Relaxed structures from a DFT study of an adlayer of CN on W(110)

They can include metastable forms and reference structures, such as a clean host or a free molecule. Learned potentials proposed many of the starting structures, and made any amorphous part.

A slab (C8N8W64), relaxed in rev-vdW-DF2 with the first 32 atoms held:
80
Lattice="10.9878 0 0 -3.6626 10.3594 0 0 0 22.5" pbc="T T F"
W 0 0 6
W 2.747 0 6
W 5.494 0 6
W 8.241 0 6
W -0.916 2.59 6
W 1.831 2.59 6
W 4.578 2.59 6
W 7.325 2.59 6
W -1.831 5.18 6
W 0.916 5.18 6
W 3.663 5.18 6
W 6.41 5.18 6
W -2.747 7.769 6
W 0 7.769 6
W 2.747 7.769 6
W 5.494 7.769 6
W 0.916 1.295 8.243
W 3.663 1.295 8.243
W 6.41 1.295 8.243
W 9.156 1.295 8.243
W 0 3.885 8.243
W 2.747 3.885 8.243
W 5.494 3.885 8.243
W 8.241 3.885 8.243
W -0.916 6.475 8.243
W 1.831 6.475 8.243
W 4.578 6.475 8.243
W 7.325 6.475 8.243
W -1.831 9.064 8.243
W 0.916 9.064 8.243
W 3.663 9.064 8.243
W 6.41 9.064 8.243
W 2.744 0.002 10.439
W 8.238 0.002 10.439
W -0.913 2.588 10.439
W 4.581 2.588 10.439
W 0.913 5.182 10.438
W 6.407 5.182 10.439
W -2.744 7.768 10.439
W 2.749 7.768 10.439
W 1.833 2.593 10.551
W 7.327 2.593 10.551
W 3.66 5.176 10.551
W 9.154 5.177 10.551
W 0.002 7.773 10.551
W 5.496 7.773 10.551
W 1.829 10.356 10.551
W 7.323 10.356 10.552
W 3.663 1.296 12.638
W 9.157 1.296 12.638
W 0 3.885 12.639
W 5.494 3.885 12.638
W 1.831 6.475 12.638
W 7.326 6.475 12.638
W -1.83 9.065 12.638
W 3.664 9.066 12.638
W 0.916 1.295 12.847
W 6.409 1.296 12.847
W 2.747 3.885 12.757
W 8.241 3.885 12.757
W -0.916 6.475 12.847
W 4.578 6.475 12.847
W 0.916 9.065 12.757
W 6.41 9.065 12.757
C 2.237 0.361 14.073
C 7.731 0.361 14.073
C -0.406 2.23 14.072
C 5.088 2.23 14.073
N 4.034 2.975 14.132
N 9.529 2.975 14.133
N 1.459 4.796 14.133
N 6.953 4.795 14.132
C 0.406 5.541 14.072
C 5.899 5.54 14.072
C -2.237 7.41 14.073
C 3.256 7.41 14.072
N 2.203 8.154 14.132
N 7.697 8.154 14.133
N -0.372 9.975 14.133
N 5.122 9.975 14.132

A slab (C8N8W64), relaxed in rev-vdW-DF2 with the first 32 atoms held:
80
Lattice="10.9878 0 0 -3.6626 10.3594 0 0 0 22.5" pbc="T T F"
W 0 0 6
W 2.747 0 6
W 5.494 0 6
W 8.241 0 6
W -0.916 2.59 6
W 1.831 2.59 6
W 4.578 2.59 6
W 7.325 2.59 6
W -1.831 5.18 6
W 0.916 5.18 6
W 3.663 5.18 6
W 6.41 5.18 6
W -2.747 7.769 6
W 0 7.769 6
W 2.747 7.769 6
W 5.494 7.769 6
W 0.916 1.295 8.243
W 3.663 1.295 8.243
W 6.41 1.295 8.243
W 9.156 1.295 8.243
W 0 3.885 8.243
W 2.747 3.885 8.243
W 5.494 3.885 8.243
W 8.241 3.885 8.243
W -0.916 6.475 8.243
W 1.831 6.475 8.243
W 4.578 6.475 8.243
W 7.325 6.475 8.243
W -1.831 9.064 8.243
W 0.916 9.064 8.243
W 3.663 9.064 8.243
W 6.41 9.064 8.243
W -0.913 2.588 10.436
W 4.584 2.587 10.437
W 0.921 5.176 10.439
W 6.414 5.176 10.438
W -2.743 7.765 10.437
W 2.75 7.767 10.438
W -0.91 10.355 10.432
W 4.584 10.355 10.439
W 1.838 2.582 10.546
W -3.652 10.355 10.546
W 7.333 2.584 10.561
W -1.824 5.174 10.561
W 3.67 5.174 10.55
W 0.007 7.763 10.557
W 5.502 7.764 10.55
W 1.839 10.354 10.557
W 3.69 1.276 12.634
W 9.187 1.282 12.637
W 0.022 3.86 12.637
W 5.526 3.871 12.641
W 1.861 6.45 12.637
W 7.349 6.449 12.641
W -1.805 9.044 12.634
W 3.696 9.044 12.637
W 0.933 1.283 12.747
W 6.446 1.279 12.806
W 2.778 3.864 12.791
W -0.889 6.445 12.806
W 4.598 6.46 12.794
W 0.936 9.05 12.805
W 6.439 9.042 12.791
W 8.263 3.869 12.859
N 7.751 0.334 14.119
N 2.237 0.361 14.106
N -0.337 2.181 14.141
C 5.139 2.19 14.07
N 4.086 2.935 14.116
C 9.597 2.926 14.076
C 1.48 4.769 14.068
C 6.95 4.797 14.092
N 0.438 5.53 14.119
N 5.898 5.542 14.131
C -2.183 7.374 14.07
C 3.304 7.375 14.075
N 2.251 8.121 14.111
N 7.751 8.119 14.116
C -0.37 9.973 14.068
C 5.153 9.964 14.068

A slab (C8N8W64), relaxed in rev-vdW-DF2 with the first 32 atoms held:
80
Lattice="10.9878 0 0 -3.6626 10.3594 0 0 0 22.5" pbc="T T F"
W 0 0 6
W 2.747 0 6
W 5.494 0 6
W 8.241 0 6
W -0.916 2.59 6
W 1.831 2.59 6
W 4.578 2.59 6
W 7.325 2.59 6
W -1.831 5.18 6
W 0.916 5.18 6
W 3.663 5.18 6
W 6.41 5.18 6
W -2.747 7.769 6
W 0 7.769 6
W 2.747 7.769 6
W 5.494 7.769 6
W 0.916 1.295 8.243
W 3.663 1.295 8.243
W 6.41 1.295 8.243
W 9.156 1.295 8.243
W 0 3.885 8.243
W 2.747 3.885 8.243
W 5.494 3.885 8.243
W 8.241 3.885 8.243
W -0.916 6.475 8.243
W 1.831 6.475 8.243
W 4.578 6.475 8.243
W 7.325 6.475 8.243
W -1.831 9.064 8.243
W 0.916 9.064 8.243
W 3.663 9.064 8.243
W 6.41 9.064 8.243
W 2.747 0 10.44
W 8.239 0.002 10.437
W -0.912 2.588 10.443
W 4.582 2.588 10.437
W 0.913 5.18 10.437
W 6.41 5.18 10.438
W -2.744 7.767 10.437
W 2.751 7.767 10.436
W 1.835 2.59 10.548
W 3.663 5.175 10.546
W 5.498 7.77 10.546
W -3.662 10.356 10.548
W 7.328 2.59 10.562
W -1.83 5.177 10.561
W 0.005 7.77 10.554
W 1.833 10.354 10.554
W 3.67 1.29 12.636
W 9.169 1.288 12.642
W 0.01 3.875 12.642
W 5.501 3.87 12.64
W 1.834 6.462 12.635
W 7.341 6.472 12.639
W -1.825 9.057 12.636
W 3.674 9.065 12.634
W 2.744 3.877 12.749
W 6.416 9.07 12.749
W 0.93 1.285 12.844
W 8.257 3.873 12.809
W 4.591 6.466 12.789
W 0.929 9.055 12.76
W 6.415 1.292 12.857
W -0.912 6.47 12.857
C 2.253 0.349 14.073
C 7.741 0.351 14.073
C -0.38 2.211 14.079
C 5.084 2.221 14.08
N 4.044 2.984 14.128
N 9.556 2.955 14.142
N 1.473 4.791 14.14
C 6.946 4.8 14.067
C 0.418 5.534 14.073
N 5.893 5.544 14.113
C -2.23 7.415 14.08
C 3.288 7.387 14.054
N 2.234 8.132 14.114
N 7.691 8.142 14.128
N -0.356 9.964 14.128
N 5.13 9.963 14.139

A slab (C9N9W64), relaxed in rev-vdW-DF2 with the first 32 atoms held:
82
Lattice="10.9878 0 0 -3.6626 10.3594 0 0 0 22.5" pbc="T T F"
W 0 0 6
W 2.747 0 6
W 5.494 0 6
W 8.241 0 6
W -0.916 2.59 6
W 1.831 2.59 6
W 4.578 2.59 6
W 7.325 2.59 6
W -1.831 5.18 6
W 0.916 5.18 6
W 3.663 5.18 6
W 6.41 5.18 6
W -2.747 7.769 6
W 0 7.769 6
W 2.747 7.769 6
W 5.494 7.769 6
W 0.916 1.295 8.243
W 3.663 1.295 8.243
W 6.41 1.295 8.243
W 9.156 1.295 8.243
W 0 3.885 8.243
W 2.747 3.885 8.243
W 5.494 3.885 8.243
W 8.241 3.885 8.243
W -0.916 6.475 8.243
W 1.831 6.475 8.243
W 4.578 6.475 8.243
W 7.325 6.475 8.243
W -1.831 9.064 8.243
W 0.916 9.064 8.243
W 3.663 9.064 8.243
W 6.41 9.064 8.243
W -0.913 2.594 10.429
W 4.575 2.592 10.404
W 0.918 5.178 10.425
W 2.747 7.769 10.43
W -0.921 10.353 10.441
W 4.585 10.357 10.427
W 0.013 0.005 10.54
W 1.832 2.584 10.543
W 7.324 2.585 10.53
W 3.666 5.178 10.544
W 6.428 5.203 10.502
W 9.152 5.182 10.544
W 8.224 7.761 10.501
W 1.836 10.357 10.533
W -0.012 7.774 10.55
W 5.5 7.765 10.561
W 3.672 1.304 12.598
W 9.164 1.297 12.604
W 0.03 3.849 12.638
W 5.474 3.827 12.594
W 1.838 6.451 12.617
W 3.664 9.053 12.631
W 6.398 1.298 12.726
W -0.885 6.396 12.733
W 0.915 1.262 12.768
W 2.765 3.871 12.827
W 8.235 3.89 12.805
W 4.601 6.432 12.791
W -1.862 9.015 12.752
W 0.928 9.069 12.775
W 7.429 6.616 12.906
W 6.37 9.053 12.85
C 3.289 7.374 14.04
C -0.327 10.039 14.049
C 5.068 10.057 14.036
N 2.271 0.406 14.097
N 7.662 0.396 14.118
N -0.39 2.205 14.113
C 4.075 2.92 14.071
C 9.547 2.952 14.051
C 6.88 4.706 14.054
C 1.462 4.784 14.069
N 5.834 5.431 14.097
N 0.435 5.548 14.133
N 2.234 8.121 14.084
N 5.118 2.174 14.155
C -1.944 7.668 14.239
N -2.124 6.512 14.659
C 6.548 8.079 14.754
N 6.433 7.768 15.883

A slab (C9N9W64), relaxed in rev-vdW-DF2 with the first 32 atoms held:
82
Lattice="10.9878 0 0 -3.6626 10.3594 0 0 0 22.5" pbc="T T F"
W 0 0 6
W 2.747 0 6
W 5.494 0 6
W 8.241 0 6
W -0.916 2.59 6
W 1.831 2.59 6
W 4.578 2.59 6
W 7.325 2.59 6
W -1.831 5.18 6
W 0.916 5.18 6
W 3.663 5.18 6
W 6.41 5.18 6
W -2.747 7.769 6
W 0 7.769 6
W 2.747 7.769 6
W 5.494 7.769 6
W 0.916 1.295 8.243
W 3.663 1.295 8.243
W 6.41 1.295 8.243
W 9.156 1.295 8.243
W 0 3.885 8.243
W 2.747 3.885 8.243
W 5.494 3.885 8.243
W 8.241 3.885 8.243
W -0.916 6.475 8.243
W 1.831 6.475 8.243
W 4.578 6.475 8.243
W 7.325 6.475 8.243
W -1.831 9.064 8.243
W 0.916 9.064 8.243
W 3.663 9.064 8.243
W 6.41 9.064 8.243
W -0.913 2.594 10.427
W 4.58 2.588 10.405
W 0.919 5.178 10.424
W 2.749 7.769 10.43
W -0.921 10.353 10.441
W 4.585 10.356 10.429
W 0.015 0.003 10.536
W 1.833 2.585 10.537
W 7.328 2.585 10.536
W 3.668 5.176 10.539
W 6.427 5.204 10.502
W 9.155 5.18 10.546
W 8.227 7.759 10.503
W 1.835 10.353 10.54
W -0.009 7.774 10.552
W 5.502 7.764 10.558
W 3.679 1.293 12.596
W 9.171 1.294 12.605
W 0.029 3.837 12.634
W 5.49 3.818 12.591
W 1.849 6.453 12.613
W 3.675 9.052 12.634
W -0.875 6.389 12.735
W 0.91 1.256 12.765
W 6.414 1.283 12.774
W 2.779 3.864 12.774
W 8.232 3.892 12.81
W 4.602 6.435 12.787
W -1.853 9.013 12.751
W 6.382 9.048 12.843
W 0.931 9.069 12.781
W 7.441 6.616 12.911
C 9.553 2.948 14.048
C 1.49 4.763 14.049
C 3.296 7.368 14.045
C 5.099 10.044 14.041
N 2.278 0.417 14.096
N 7.693 0.378 14.132
N -0.382 2.203 14.121
C 5.111 2.181 14.074
N 4.063 2.921 14.132
C 6.881 4.713 14.061
N 5.821 5.419 14.093
N 0.46 5.526 14.115
N 2.241 8.114 14.083
C -0.327 10.038 14.058
C -1.93 7.665 14.238
N -2.102 6.51 14.663
C 6.556 8.044 14.737
N 6.44 7.741 15.868

A slab (C9N9W64), relaxed in rev-vdW-DF2 with the first 32 atoms held:
82
Lattice="10.9878 0 0 -3.6626 10.3594 0 0 0 22.5" pbc="T T F"
W 0 0 6
W 2.747 0 6
W 5.494 0 6
W 8.241 0 6
W -0.916 2.59 6
W 1.831 2.59 6
W 4.578 2.59 6
W 7.325 2.59 6
W -1.831 5.18 6
W 0.916 5.18 6
W 3.663 5.18 6
W 6.41 5.18 6
W -2.747 7.769 6
W 0 7.769 6
W 2.747 7.769 6
W 5.494 7.769 6
W 0.916 1.295 8.243
W 3.663 1.295 8.243
W 6.41 1.295 8.243
W 9.156 1.295 8.243
W 0 3.885 8.243
W 2.747 3.885 8.243
W 5.494 3.885 8.243
W 8.241 3.885 8.243
W -0.916 6.475 8.243
W 1.831 6.475 8.243
W 4.578 6.475 8.243
W 7.325 6.475 8.243
W -1.831 9.064 8.243
W 0.916 9.064 8.243
W 3.663 9.064 8.243
W 6.41 9.064 8.243
W 8.247 0 10.425
W -0.911 2.594 10.432
W 4.575 2.592 10.403
W 0.918 5.178 10.424
W 2.748 7.769 10.426
W -0.926 10.354 10.441
W 0.009 0.005 10.543
W 7.322 2.588 10.527
W 3.663 5.18 10.548
W 6.426 5.207 10.504
W 9.15 5.184 10.539
W -0.011 7.777 10.545
W 8.224 7.762 10.506
W 1.833 10.357 10.529
W 1.834 2.585 10.552
W 5.496 7.767 10.562
W 3.673 1.309 12.602
W 9.153 1.309 12.605
W 5.468 3.829 12.592
W 0.022 3.854 12.64
W 1.83 6.456 12.615
W 3.653 9.059 12.627
W 6.405 1.304 12.717
W -0.889 6.389 12.732
W 0.917 9.071 12.725
W 0.905 1.263 12.818
W 2.761 3.868 12.834
W 8.225 3.904 12.801
W 4.591 6.441 12.794
W -1.858 9.007 12.754
W 6.366 9.063 12.842
W 7.427 6.632 12.921
C 3.27 7.39 14.037
C 5.06 10.059 14.031
C 2.263 0.392 14.061
N 7.655 0.396 14.12
N -0.411 2.22 14.117
N 5.116 2.168 14.149
C 4.079 2.923 14.079
C 9.527 2.968 14.053
C 6.868 4.713 14.054
C 1.46 4.791 14.069
N 5.821 5.437 14.098
N 0.433 5.555 14.139
N 2.212 8.136 14.076
N -0.311 10.061 14.079
C -1.933 7.659 14.241
N -2.126 6.503 14.66
C 6.555 8.076 14.745
N 6.44 7.78 15.877
